Relaxed surfaces of CuMg4Mo6N12 (P312)

Miller indices refer to the conventional cell with roughly a = 5.0 Å, c = 10.4 Å. A slab's termination, or an adsorbate's site, needn't be the most stable one. Unless it was free, the lattice is the bulk crystal's, which may come from another functional.

A (0001) slab (CuMg4Mo6N12), relaxed in PBEsol with the first 12 atoms held:
23
Lattice="5.0122 0 0 -2.5061 4.3407 0 0 0 23.6534" pbc="T T F"
N 3.338 0 9.781
N 0.837 1.45 9.781
N -1.669 2.891 9.781
Mg 0 0 11.13
Mg 2.506 1.447 11.13
Mg 0 2.894 11.13
N 1.674 0 12.48
N -0.837 1.45 12.48
N 1.669 2.891 12.48
Mo 0.826 1.433 13.764
Mo -1.678 2.909 13.764
Mo 0.852 4.34 13.764
N 3.341 0 7.37
N 0.835 1.447 7.37
N -1.671 2.894 7.37
Mo 1.671 0 8.444
Mo -0.835 1.447 8.444
Mo 1.671 2.894 8.444
N 1.682 0.01 15.013
N 4.162 1.452 15.013
N 1.674 2.879 15.013
Cu 0 2.894 16.06
Mg 2.506 1.447 16.242
